Relaxed structures from a DFT study of the reaction Si-H + CH3OH → Si-OCH3 + H2 of one molecule with one Si-H bond in hydrogenated amorphous silicon carbonitride (SiCN:H) with 39% H (modelled as Si36N22C28H54)

They can include metastable forms, forms that only their symmetry keeps from distorting, and reference structures, such as a clean host or a free molecule. Many lattices were held, and may come from another functional. Learned potentials proposed many of the starting structures, and made any amorphous part.

A cell of the film after the reaction, with the volatile product taken out (29 C, 56 H, 22 N, 1 O and 36 Si atoms), relaxed in r2SCAN+rVV10:
144
Lattice="11.2074 -0.1609 0 -0.1613 11.5685 -0.4409 -0.002 -0.445 11.0987" pbc="T T T"
C 5.625 8.417 -0.2
C 1.081 8.045 -0.139
Si 3.813 2.21 0.036
H 10.705 2.426 0.114
N 8.207 6.896 0.24
H 0.173 8.595 0.152
N 3.412 3.894 0.288
N 6.618 11.028 0.301
C 5.711 2.461 0.396
Si 4.728 6.928 0.459
Si 7.526 5.347 0.623
N 5.775 5.532 0.746
H 10.15 10.73 0.742
H 6.335 0.363 0.776
H 1.607 7.715 0.751
N 9.142 10.656 0.856
Si 2.945 11.094 0.899
H 8.637 7.386 1.02
Si 4.955 4.06 1.127
Si 5.883 9.713 1.065
C 10.545 2.649 1.167
H 5.987 1.883 1.289
H 10.512 3.739 1.278
N 3.306 1.25 1.379
H 9.582 2.225 1.489
H 0.728 11.326 1.473
N 4.377 10.292 1.725
H 3.101 8.154 1.817
O 0.416 2.242 1.891
C 3.76 7.304 1.988
C 1.508 10.796 2.025
N 7.159 9.174 2.091
H 1.228 9.739 2.12
H 3.146 6.426 2.218
C 8.101 4.836 2.33
Si 8.652 9.973 2.406
H 7.824 3.794 2.546
H 9.181 4.925 2.487
H 7.009 8.325 2.631
H 10.547 11.213 2.644
H 0.877 4.791 2.693
H 9.636 8.899 2.726
C 4.362 3.689 2.831
H 4.37 7.542 2.856
Si 3.57 1.994 2.982
H 3.649 4.481 3.093
H 7.592 5.464 3.074
H 5.835 1.315 3.37
Si 4.556 10.797 3.39
Si 0.545 2.625 3.486
N 0.531 4.347 3.54
H 5.146 3.708 3.589
C 4.885 1.035 3.845
H 1.346 7.301 3.851
H 5.881 7.522 3.908
N 8.577 10.948 3.951
C 2.087 1.824 4.149
Si 1.844 -0.102 4.214
H 9.519 2.319 4.246
H 3.933 6.177 4.207
N 5.913 10.157 4.346
N 3.069 10.596 4.309
Si 10.317 0.085 4.418
N 10.399 1.827 4.396
H 7.269 1.989 4.725
C 1.422 6.911 4.878
N 0.322 11.215 4.883
H 5.253 4.786 4.976
Si 0.637 5.206 5.03
Si 5.838 8.535 5
H 9.501 5.802 5.102
Si 7.22 11.16 5.06
Si 3.247 6.868 5.297
H 8.29 8.278 5.354
H 0.871 7.617 5.513
C 6.964 1.444 5.629
Si 5.106 1.357 5.659
C 10.145 5.214 5.768
C 4.139 8.456 5.83
Si 2.334 2.62 5.903
H 9.69 4.226 5.893
Si 3.506 10.252 5.938
N 1.664 4.236 6.037
C 7.424 8.029 5.984
H 7.414 4.641 6.077
H 7.369 6.935 6.077
Si 4.992 4.464 6.396
C 4.143 2.732 6.488
H 9.647 1.999 6.633
H 10.151 5.703 6.748
N 4.786 -0.009 6.765
H 0.3 2.242 6.942
C 6.822 4.237 6.909
C 3.791 5.885 6.904
C 7.396 10.732 6.948
Si 0.848 -0.052 7.034
C 1.254 1.748 7.173
Si 7.34 2.43 7.164
C 2.168 10.499 7.209
H 1.728 9.509 7.364
Si 2.182 5.095 7.456
Si 4.301 7.585 7.457
H 10.253 9.8 7.494
C 9.087 1.955 7.572
Si 7.294 8.943 7.61
H 1.216 6.202 7.713
C 10.438 10.867 7.691
H 7.092 4.833 7.788
Si 5.962 -0.088 8.057
N 5.779 8.21 8.089
Si 8.933 0.197 8.258
Si 4.564 2.362 8.32
H 9.615 2.555 8.323
C 6.26 1.683 8.501
H 10.878 10.886 8.705
N 2.142 4.032 8.839
N 3.373 8.199 8.836
H 0.806 8.859 8.78
Si 3.066 11.102 8.819
Si 1.709 2.329 8.86
N 4.757 3.939 9.006
C 4.882 10.671 9.028
H 7.044 6.313 9.206
H 9.227 8.665 9.284
C 3.254 1.397 9.395
H 5.676 4.185 9.359
H 7.993 4.182 9.439
Si 4.911 8.862 9.425
C 8.151 8.891 9.373
H 3.378 6.691 9.705
Si 1.936 8.691 9.721
H 0.581 2.096 9.792
Si 3.404 4.398 9.967
C 8.448 0.513 10.084
Si 7.085 1.947 10.176
Si 7.31 7.395 10.188
H 5.259 -0.273 10.338
N 2.482 10.25 10.33
C 7.996 3.627 10.388
N 3.533 5.99 10.434
H 0.748 6.705 10.419
H 9.363 0.962 10.491
H 9.067 3.43 10.549
Si 8.099 10.459 10.568

A cell of the film after the reaction, with the volatile product taken out (29 C, 56 H, 22 N, 1 O and 36 Si atoms), relaxed in r2SCAN+rVV10:
144
Lattice="11.2074 -0.1609 0 -0.1613 11.5685 -0.4409 -0.002 -0.445 11.0987" pbc="T T T"
C 5.638 8.366 -0.184
C 1.099 7.989 -0.111
Si 3.823 2.161 0.057
N 8.225 6.835 0.239
H 0.183 8.526 0.176
H 10.842 1.258 0.326
N 3.429 3.847 0.309
N 6.641 10.976 0.342
C 5.722 2.408 0.408
Si 4.75 6.873 0.479
H 10.593 2.999 0.59
Si 7.548 5.279 0.601
H 10.161 10.528 0.737
H 6.335 0.301 0.782
N 5.801 5.477 0.77
H 1.63 7.672 0.781
N 9.152 10.54 0.863
Si 2.955 11.044 0.92
H 8.658 7.316 1.024
C 10.677 2.024 1.088
Si 4.974 4.007 1.146
Si 5.892 9.656 1.087
H 6.003 1.827 1.296
N 3.328 1.197 1.4
H 0.735 11.272 1.494
H 9.738 1.794 1.612
N 4.383 10.235 1.743
H 3.128 8.095 1.848
O 0.582 2.15 1.942
C 3.782 7.239 2.009
C 1.518 10.752 2.049
N 7.154 9.1 2.119
C 8.201 4.674 2.245
H 3.164 6.362 2.229
H 1.242 9.694 2.151
H 9.296 4.644 2.289
H 7.838 3.655 2.447
Si 8.65 9.892 2.426
H 0.832 4.737 2.698
H 6.996 8.25 2.655
H 10.545 11.123 2.654
H 9.632 8.819 2.756
C 4.386 3.632 2.851
H 4.394 7.464 2.88
Si 3.582 1.943 3.006
H 3.683 4.43 3.121
H 7.842 5.313 3.063
H 5.841 1.248 3.388
Si 4.557 10.738 3.41
Si 0.571 2.575 3.517
H 5.177 3.643 3.603
N 0.528 4.294 3.561
C 4.889 0.975 3.865
H 1.344 7.253 3.876
H 5.879 7.459 3.934
N 8.577 10.887 3.961
Si 1.853 -0.144 4.238
C 2.109 1.781 4.193
H 9.527 2.262 4.225
H 3.923 6.121 4.228
N 3.07 10.537 4.327
Si 10.319 0.02 4.422
N 10.402 1.761 4.373
N 5.913 10.098 4.364
H 7.267 1.931 4.736
C 1.419 6.862 4.902
N 0.324 11.171 4.9
H 5.244 4.735 4.992
Si 5.837 8.477 5.02
Si 0.638 5.156 5.051
H 9.51 5.775 5.147
Si 7.221 11.102 5.072
Si 3.245 6.816 5.319
H 8.29 8.221 5.367
H 0.867 7.567 5.538
C 6.966 1.386 5.641
Si 5.107 1.302 5.678
C 10.146 5.157 5.792
Si 2.343 2.57 5.934
H 9.682 4.169 5.878
C 4.138 8.402 5.851
C 7.425 7.971 6
Si 3.505 10.197 5.958
N 1.667 4.186 6.058
H 7.414 4.582 6.078
H 7.37 6.878 6.094
Si 4.994 4.412 6.413
C 4.149 2.68 6.511
H 9.643 1.933 6.637
N 4.784 -0.065 6.783
H 10.153 5.608 6.79
C 6.826 4.183 6.916
C 3.794 5.834 6.924
H 0.302 2.199 6.965
C 7.395 10.676 6.959
Si 0.848 -0.098 7.053
C 1.254 1.702 7.202
Si 7.341 2.375 7.174
C 2.168 10.449 7.23
H 1.725 9.461 7.388
Si 2.186 5.047 7.477
Si 4.303 7.533 7.477
H 10.255 9.745 7.503
C 9.087 1.894 7.58
Si 7.296 8.888 7.622
H 1.22 6.154 7.735
C 10.437 10.812 7.706
H 7.102 4.784 7.789
Si 5.962 -0.143 8.07
N 5.782 8.159 8.105
Si 8.929 0.139 8.268
Si 4.565 2.311 8.338
H 9.622 2.494 8.326
C 6.257 1.627 8.508
H 10.875 10.825 8.72
H 0.81 8.803 8.807
Si 3.069 11.052 8.84
Si 1.706 2.288 8.89
N 2.154 3.986 8.86
N 3.378 8.149 8.858
N 4.769 3.887 9.023
C 4.887 10.62 9.05
H 7.047 6.262 9.216
H 9.233 8.614 9.29
C 3.253 1.348 9.418
H 5.69 4.129 9.374
H 7.999 4.109 9.398
Si 4.918 8.81 9.444
C 8.156 8.838 9.38
H 3.398 6.641 9.726
Si 1.943 8.639 9.745
H 0.575 2.089 9.826
Si 3.418 4.348 9.986
C 8.439 0.459 10.093
Si 7.081 1.891 10.177
Si 7.321 7.342 10.199
H 5.266 -0.32 10.356
C 7.996 3.57 10.354
N 2.485 10.2 10.352
H 9.343 0.95 10.467
H 9.064 3.365 10.527
N 3.555 5.939 10.453
H 0.781 6.64 10.452
Si 8.108 10.399 10.584

A cell of the film with the gas or its products, at a minimum along the reaction's path (29 C, 58 H, 22 N, 1 O and 36 Si atoms), relaxed in r2SCAN+rVV10:
146
Lattice="11.2505 -0.0813 -0.3651 -0.0861 11.3931 0.3412 -0.3669 0.3356 11.7494" pbc="T T T"
Si 6.88 0.315 -0.033
C 9.343 3.812 0.121
Si 10.892 7.951 0.123
H 3.419 0.639 0.219
H 9.024 2.762 0.162
H 0.091 5.797 0.287
Si 3.94 6.23 0.343
H 5.806 1.268 0.364
Si 2.452 8.585 0.358
Si 5.35 8.91 0.376
C 0.071 1.116 0.454
H 9.259 9.547 0.477
H 0.912 0.466 0.689
N 11.163 6.305 0.735
N 9.402 8.564 0.689
Si 8.082 7.446 0.933
N 0.924 9.169 0.875
H 10.898 1.432 1.02
N 2.549 7.005 1.035
H 9.435 4.168 1.147
N 3.84 9.335 1.171
H 5.968 5.091 1.286
C 5.108 5.616 1.718
C 6.535 8.27 1.652
H 8.726 11.103 1.691
C 7.652 11.239 1.867
H 9.59 6.152 2.043
Si 1.278 6.599 2.141
H 7.65 0.701 2.21
H 4.527 4.869 2.278
N 8.655 6.496 2.284
H 11.091 10.412 2.44
Si 0.845 9.444 2.565
H 9.243 9.278 2.798
Si 7.018 9.718 2.781
Si 5.669 7.014 2.854
Si 3.864 9.227 2.946
H 10.928 4.507 3.012
N 0.469 7.855 3.123
H 1.965 1.024 3.256
N 2.069 5.587 3.264
H 4.101 2.901 3.375
N 2.322 9.837 3.391
H 5.198 11.271 3.42
H 9.621 0.96 3.553
H 9.314 4.109 3.586
N 4.142 7.583 3.595
C 5.351 10.194 3.588
H 1.709 4.72 3.661
C 8.561 9.144 3.657
C 10.377 4.106 3.865
Si 8.518 7.277 3.858
H 10.674 3.064 3.999
N 6.838 6.902 4.16
C 1.803 0.824 4.321
H 5.236 1.962 4.375
C 4.376 2.646 4.407
Si 2.995 6.524 4.432
C 9.296 0.559 4.519
H 0.8 1.196 4.558
H 6.005 4.819 4.581
H 8.241 0.827 4.661
H 5.378 10.046 4.677
Si 0.254 7.899 4.835
Si 1.731 10.416 4.93
Si 9.463 10.097 4.954
H 6.455 6.859 5.1
C 9.954 6.894 5.123
H 9.864 1.069 5.308
Si 2.929 1.899 5.291
Si 4.915 4.187 5.337
C 0.024 9.736 5.33
Si 10.457 5.112 5.436
N 1.844 7.406 5.4
N 1.849 3.206 5.54
N 3.589 5.331 5.565
H 0.929 2.86 5.802
H 8.222 4.443 6.139
Si 2.256 4.559 6.488
C 9.221 4.39 6.596
H 7.848 9.199 6.576
C 8.93 9.414 6.621
C 2.373 9.925 6.611
N 0.694 5.2 6.72
H 4.971 10.643 6.723
H 6.355 2.88 6.771
H 9.448 3.329 6.783
Si 9.831 7.763 6.85
N 3.489 1.289 6.855
C 5.53 3.578 7.004
Si 2.057 8.026 6.993
H 6.728 5.96 7.068
Si 0.568 9.929 7.15
Si 3.669 10.933 7.399
H 0.621 5.899 7.464
H 8.866 0.503 7.584
H 4.198 7.399 7.64
Si 4.162 2.615 7.844
C 0.368 8.163 7.81
H 6.32 8.318 7.957
C 2.969 4.075 8.14
Si 6.295 4.929 8.068
Si 9.255 10.491 8.111
N 8.964 6.952 8.159
C 3.257 7.363 8.21
Si 9.19 5.21 8.263
H 6.347 11.105 8.457
H 2.088 3.728 8.706
C -0.124 10.613 8.747
N 5.975 8.523 8.896
H 5.985 1.691 9.009
H 10.475 4.917 8.976
N 3.753 10.385 9.045
H 7.925 3.359 9.117
C 7.756 4.447 9.134
Si 3.54 5.628 9.071
N 5.276 5.758 9.196
H 0.19 11.566 9.184
C 4.933 1.786 9.301
Si 0.39 8.902 9.528
Si 6.564 10.069 9.496
Si 3.445 8.687 9.56
C 8.37 9.714 9.552
Si 8.801 7.867 9.676
Si 5.867 7.192 10.02
H 4.912 2.485 10.149
N 10.471 8.066 10.185
Si 4.184 11.548 10.27
H 2.422 1.633 10.446
N 1.914 8.876 10.376
H 8.892 10.189 10.387
H 7.434 1.428 10.823
C 2.935 5.332 10.829
C 2.796 0.721 10.935
H 9.237 1.123 10.917
Si 7.641 5.029 10.906
H 1.837 5.317 10.879
C 7.57 6.939 10.898
H 3.272 4.303 11.027
C 4.457 7.879 10.999
O 10.009 0.571 11.122
C 5.658 10.654 11.079
H 1.885 11.402 11.292
H 9.959 4.179 11.394
H 6.377 4.528 11.509
H 0.067 2.285 11.588

A cell of the film with the gas or its products, at a minimum along the reaction's path (29 C, 58 H, 22 N, 1 O and 36 Si atoms), relaxed in r2SCAN+rVV10:
146
Lattice="11.2505 -0.0813 -0.3651 -0.0861 11.3931 0.3412 -0.3669 0.3356 11.7494" pbc="T T T"
Si 7.217 0.229 -0.166
H 10.075 0.999 0.091
H 6.357 1.419 0.055
Si 10.964 7.927 0.105
H 3.63 0.74 0.227
C 9.326 3.809 0.207
H 8.961 2.784 0.326
H 0.154 5.77 0.281
Si 4.008 6.217 0.326
Si 2.526 8.573 0.334
Si 5.435 8.896 0.355
H 9.27 9.502 0.452
N 9.469 8.533 0.674
N 0.99 9.162 0.848
Si 8.149 7.406 0.913
N 2.617 6.996 1.017
N -0.018 6.368 1.089
N 3.919 9.319 1.148
H 9.387 4.254 1.199
H 6.03 5.074 1.263
C 6.609 8.239 1.634
C 5.172 5.597 1.7
H 8.865 11.058 1.817
C 7.776 11.192 1.845
H 9.673 6.138 2.028
H 7.693 0.673 2.146
Si 1.35 6.589 2.125
H 7.435 3.003 2.344
H 4.593 4.846 2.257
N 8.733 6.47 2.267
Si 0.925 9.444 2.541
Si 5.738 6.991 2.837
H 9.321 9.227 2.786
Si 7.1 9.686 2.756
H -0.069 10.511 2.768
H 6.965 3.109 2.913
Si 3.943 9.212 2.923
H 11.016 4.469 2.999
N 0.544 7.853 3.1
N 2.14 5.577 3.248
H 1.991 1.018 3.259
H 4.174 2.861 3.361
N 2.402 9.827 3.374
H 5.286 11.254 3.377
H 9.667 0.938 3.553
H 9.398 4.085 3.57
H 1.782 4.708 3.641
N 4.216 7.568 3.578
C 8.634 9.105 3.643
C 5.435 10.178 3.557
Si 8.589 7.241 3.844
C 10.461 4.074 3.851
H 10.746 3.028 3.984
N 6.908 6.867 4.141
C 1.86 0.802 4.325
H 5.3 1.925 4.376
C 4.445 2.615 4.397
Si 3.07 6.508 4.416
C 9.344 0.521 4.513
H 0.859 1.16 4.594
H 6.074 4.789 4.559
H 5.462 10.044 4.648
H 8.284 0.775 4.651
Si 0.326 7.877 4.813
Si 9.531 10.061 4.937
Si 1.805 10.394 4.919
H 6.526 6.817 5.08
C 10.03 6.857 5.102
H 9.901 1.034 5.309
Si 2.994 1.877 5.283
Si 4.986 4.162 5.321
C 0.094 9.71 5.31
Si 10.536 5.078 5.421
N 1.918 7.39 5.382
N 1.922 3.191 5.522
N 3.664 5.312 5.547
H 0.998 2.851 5.779
H 8.305 4.384 6.126
Si 2.333 4.54 6.474
C 9.306 4.339 6.581
H 7.918 9.15 6.551
C 9 9.364 6.598
C 2.44 9.906 6.606
N 0.772 5.18 6.708
H 5.031 10.621 6.717
N 3.554 1.271 6.848
H 6.428 2.854 6.755
H 9.544 3.278 6.756
Si 9.906 7.718 6.83
C 5.605 3.555 6.985
Si 2.129 8.005 6.978
H 6.818 5.926 7.057
Si 0.633 9.9 7.132
H 0.696 5.881 7.45
Si 3.734 10.919 7.4
H 8.918 0.453 7.559
H 4.266 7.375 7.62
Si 4.241 2.594 7.832
C 0.438 8.135 7.792
H 6.345 8.289 7.924
C 3.045 4.054 8.124
Si 6.372 4.899 8.055
N 9.052 6.892 8.139
Si 9.314 10.446 8.083
C 3.328 7.344 8.194
Si 9.268 5.148 8.252
H 6.424 11.069 8.413
H 2.163 3.707 8.688
C -0.063 10.583 8.728
N 6.017 8.496 8.867
H 6.079 1.691 9.025
H 10.549 4.852 8.972
H 7.968 3.311 9.127
C 7.827 4.403 9.127
Si 3.612 5.608 9.054
N 3.826 10.382 9.051
H 0.263 11.543 9.144
N 5.347 5.736 9.172
C 5.016 1.778 9.291
Si 3.525 8.673 9.543
Si 0.463 8.871 9.509
C 8.429 9.639 9.503
Si 6.632 10.037 9.457
Si 8.875 7.809 9.645
Si 5.933 7.169 9.998
H 4.975 2.478 10.135
H 9.855 1.962 10.183
N 10.542 8.037 10.168
Si 4.283 11.543 10.278
N 1.986 8.859 10.354
H 8.92 10.086 10.365
H 2.523 1.626 10.462
O 8.086 0.988 10.551
C 9.481 1.129 10.788
C 3.005 5.319 10.812
H 9.939 11.615 10.834
Si 7.683 4.996 10.893
H 1.907 5.304 10.859
C 7.636 6.907 10.875
C 2.928 0.747 10.986
H 3.34 4.29 11.015
C 4.53 7.862 10.984
C 5.769 10.636 11.059
H 9.963 4.098 11.524
H 6.392 4.524 11.459
H 2.02 11.438 11.466

A cell of the film after the reaction, with the volatile product taken out (29 C, 56 H, 22 N, 1 O and 36 Si atoms), relaxed in r2SCAN+rVV10:
144
Lattice="11.2505 -0.0813 -0.3651 -0.0861 11.3931 0.3412 -0.3669 0.3356 11.7494" pbc="T T T"
Si 7.201 0.23 -0.163
H 10.058 1.03 0.067
H 6.329 1.409 0.071
Si 10.963 7.928 0.105
H 3.637 0.742 0.225
C 9.325 3.815 0.213
H 0.149 5.769 0.28
Si 4.008 6.214 0.325
Si 2.525 8.57 0.334
H 8.943 2.8 0.365
Si 5.433 8.892 0.355
H 9.269 9.504 0.453
N 9.468 8.534 0.673
N 0.99 9.16 0.848
Si 8.148 7.406 0.913
N 2.616 6.992 1.016
N -0.02 6.368 1.089
N 3.918 9.315 1.148
H 9.402 4.284 1.193
H 6.024 5.061 1.271
C 6.608 8.238 1.635
C 5.169 5.593 1.703
H 8.861 11.063 1.813
C 7.771 11.192 1.845
H 9.672 6.14 2.029
H 7.691 0.676 2.146
Si 1.348 6.586 2.124
H 4.582 4.85 2.262
N 8.731 6.467 2.267
Si 0.925 9.441 2.541
Si 5.738 6.988 2.837
H 9.321 9.227 2.784
Si 7.099 9.685 2.757
H -0.069 10.51 2.767
Si 3.942 9.209 2.923
H 11.001 4.469 2.994
N 0.543 7.851 3.1
N 2.136 5.574 3.249
H 2.003 1.012 3.256
H 4.178 2.865 3.357
N 2.402 9.822 3.374
H 5.284 11.25 3.389
H 9.675 0.933 3.55
H 9.392 4.069 3.576
H 1.778 4.705 3.64
N 4.215 7.564 3.577
C 8.635 9.104 3.641
C 5.434 10.173 3.56
Si 8.589 7.24 3.844
C 10.456 4.068 3.85
H 10.754 3.026 3.981
N 6.907 6.87 4.143
C 1.867 0.799 4.322
H 5.311 1.932 4.365
C 4.451 2.615 4.391
Si 3.07 6.505 4.415
C 9.35 0.52 4.511
H 8.291 0.776 4.65
H 0.866 1.16 4.586
H 6.079 4.785 4.554
H 5.46 10.03 4.65
Si 0.327 7.875 4.813
Si 9.533 10.059 4.936
Si 1.807 10.391 4.919
H 6.527 6.811 5.082
C 10.031 6.855 5.102
H 9.909 1.031 5.305
Si 3.002 1.874 5.279
Si 4.991 4.16 5.316
C 0.096 9.708 5.31
Si 10.536 5.075 5.42
N 1.919 7.387 5.382
N 1.927 3.186 5.52
N 3.666 5.309 5.543
H 1.006 2.842 5.783
H 8.305 4.388 6.127
Si 2.336 4.536 6.471
H 7.919 9.149 6.55
C 9.305 4.339 6.582
C 9.001 9.363 6.597
C 2.441 9.903 6.606
N 0.773 5.174 6.704
H 5.033 10.613 6.718
N 3.561 1.268 6.844
H 6.431 2.854 6.751
H 9.54 3.278 6.757
Si 9.906 7.716 6.83
C 5.608 3.553 6.983
Si 2.129 8.002 6.978
H 6.819 5.925 7.056
Si 0.634 9.898 7.131
H 0.698 5.875 7.447
Si 3.737 10.915 7.399
H 8.919 0.453 7.555
H 4.266 7.373 7.619
Si 4.245 2.592 7.829
C 0.438 8.133 7.792
H 6.344 8.29 7.923
C 3.048 4.052 8.121
Si 6.374 4.898 8.054
N 9.052 6.892 8.139
Si 9.314 10.446 8.081
C 3.328 7.342 8.193
Si 9.268 5.149 8.253
H 6.421 11.07 8.415
H 2.166 3.703 8.685
C -0.063 10.583 8.727
N 6.017 8.496 8.868
H 6.08 1.688 9.026
H 10.551 4.853 8.972
H 7.971 3.311 9.131
C 7.828 4.403 9.128
Si 3.613 5.605 9.052
N 3.825 10.38 9.051
H 0.263 11.542 9.143
N 5.348 5.735 9.171
C 5.018 1.775 9.29
Si 3.525 8.67 9.543
Si 0.463 8.871 9.509
C 8.429 9.641 9.501
Si 6.631 10.037 9.457
Si 8.874 7.81 9.644
Si 5.934 7.168 9.997
H 9.831 1.955 10.146
H 4.974 2.477 10.133
N 10.541 8.038 10.167
Si 4.282 11.541 10.276
N 1.986 8.857 10.354
H 8.922 10.085 10.364
O 8.058 1.004 10.548
H 2.525 1.627 10.464
C 9.454 1.139 10.771
C 3.005 5.316 10.81
H 9.902 11.614 10.833
Si 7.685 4.999 10.894
H 1.907 5.303 10.856
C 7.636 6.909 10.874
C 2.931 0.748 10.986
H 3.338 4.287 11.013
C 4.529 7.859 10.984
C 5.765 10.632 11.059
H 9.957 4.076 11.523
H 6.394 4.528 11.46
H 2.021 11.441 11.471

A cell of the film after the gas was taken out (28 C, 54 H, 22 N and 36 Si atoms), relaxed in r2SCAN+rVV10:
140
Lattice="11.2505 -0.0813 -0.3651 -0.0861 11.3931 0.3412 -0.3669 0.3356 11.7494" pbc="T T T"
Si 6.957 0.306 -0.078
H 9.15 2.728 0.049
C 9.426 3.791 0.061
Si 10.885 7.953 0.129
H 3.474 0.7 0.239
H 5.939 1.325 0.298
H 0.077 5.798 0.303
Si 3.927 6.235 0.346
Si 2.444 8.595 0.358
Si 5.347 8.91 0.378
H 9.176 9.512 0.452
N 11.154 6.314 0.747
N 9.388 8.552 0.697
Si 8.071 7.422 0.937
N 0.911 9.185 0.87
N 2.538 7.017 1.039
H 9.526 4.102 1.102
N 3.836 9.338 1.171
H 5.953 5.093 1.282
C 5.095 5.617 1.719
C 6.531 8.261 1.652
H 8.762 11.076 1.715
C 7.683 11.219 1.85
H 9.578 6.128 2.049
Si 1.27 6.613 2.147
H 7.673 0.69 2.18
H 4.516 4.867 2.278
N 8.647 6.481 2.29
Si 0.846 9.469 2.562
H 9.246 9.264 2.802
Si 7.023 9.713 2.771
H -0.145 10.537 2.792
Si 5.661 7.013 2.857
Si 3.864 9.234 2.945
H 10.93 4.504 3.01
N 0.465 7.879 3.121
H 1.939 1.035 3.269
N 2.059 5.6 3.27
H 4.096 2.898 3.381
N 2.324 9.848 3.394
H 5.204 11.277 3.39
H 9.607 0.962 3.558
H 9.315 4.108 3.582
N 4.138 7.589 3.598
C 5.357 10.202 3.573
H 1.703 4.73 3.661
C 8.559 9.136 3.658
C 10.378 4.106 3.863
Si 8.512 7.27 3.861
H 10.674 3.064 3.999
N 6.83 6.9 4.163
C 1.793 0.827 4.335
H 5.232 1.963 4.383
C 4.372 2.645 4.413
Si 2.991 6.532 4.437
C 9.278 0.556 4.52
H 0.791 1.193 4.588
H 6.001 4.817 4.588
H 8.221 0.817 4.657
H 5.388 10.071 4.665
Si 0.249 7.908 4.834
Si 1.728 10.42 4.936
Si 9.455 10.095 4.953
H 6.447 6.86 5.103
C 9.952 6.894 5.122
H 9.839 1.067 5.314
Si 2.923 1.901 5.297
Si 4.91 4.188 5.343
C 0.018 9.741 5.331
Si 10.454 5.113 5.433
N 1.839 7.414 5.403
N 1.847 3.211 5.542
N 3.585 5.336 5.568
H 0.926 2.867 5.802
H 8.213 4.456 6.126
Si 2.252 4.563 6.491
C 9.21 4.395 6.586
H 7.84 9.191 6.57
C 8.921 9.408 6.619
C 2.365 9.928 6.62
N 0.689 5.202 6.72
H 4.96 10.643 6.732
H 6.346 2.878 6.777
H 9.43 3.332 6.772
Si 9.826 7.76 6.85
N 3.479 1.291 6.863
C 5.522 3.577 7.01
Si 2.052 8.028 6.998
H 6.712 5.963 7.079
Si 0.56 9.93 7.152
Si 3.66 10.937 7.411
H 0.613 5.897 7.468
H 8.85 0.499 7.575
H 4.194 7.4 7.646
C 0.36 8.165 7.813
Si 4.154 2.616 7.852
H 6.326 8.302 7.964
C 2.961 4.078 8.144
Si 6.287 4.926 8.077
Si 9.241 10.489 8.104
N 8.957 6.953 8.16
C 3.252 7.365 8.214
Si 9.182 5.209 8.255
H 6.337 11.097 8.451
H 2.078 3.731 8.707
C -0.138 10.614 8.748
N 5.979 8.511 8.901
H 5.975 1.693 9.027
H 10.472 4.92 8.958
H 7.926 3.354 9.108
C 7.754 4.441 9.129
Si 3.531 5.628 9.078
N 3.744 10.39 9.058
N 5.267 5.748 9.21
H 0.186 11.571 9.172
C 4.919 1.789 9.312
Si 0.383 8.901 9.53
Si 6.549 10.065 9.496
Si 3.438 8.688 9.566
C 8.361 9.717 9.554
Si 8.794 7.862 9.679
Si 5.863 7.181 10.028
H 4.895 2.489 10.158
N 10.463 8.07 10.19
Si 4.173 11.552 10.289
N 1.906 8.879 10.377
H 8.877 10.199 10.39
H 2.419 1.644 10.473
H 7.574 1.308 10.765
C 2.918 5.339 10.834
Si 7.676 5.008 10.908
H 1.82 5.328 10.881
C 7.57 6.922 10.902
C 2.803 0.745 10.978
H 3.249 4.308 11.035
C 4.452 7.879 11.002
C 5.655 10.652 11.081
H 10.031 4.21 11.317
H 1.885 11.439 11.406
H 6.434 4.497 11.547
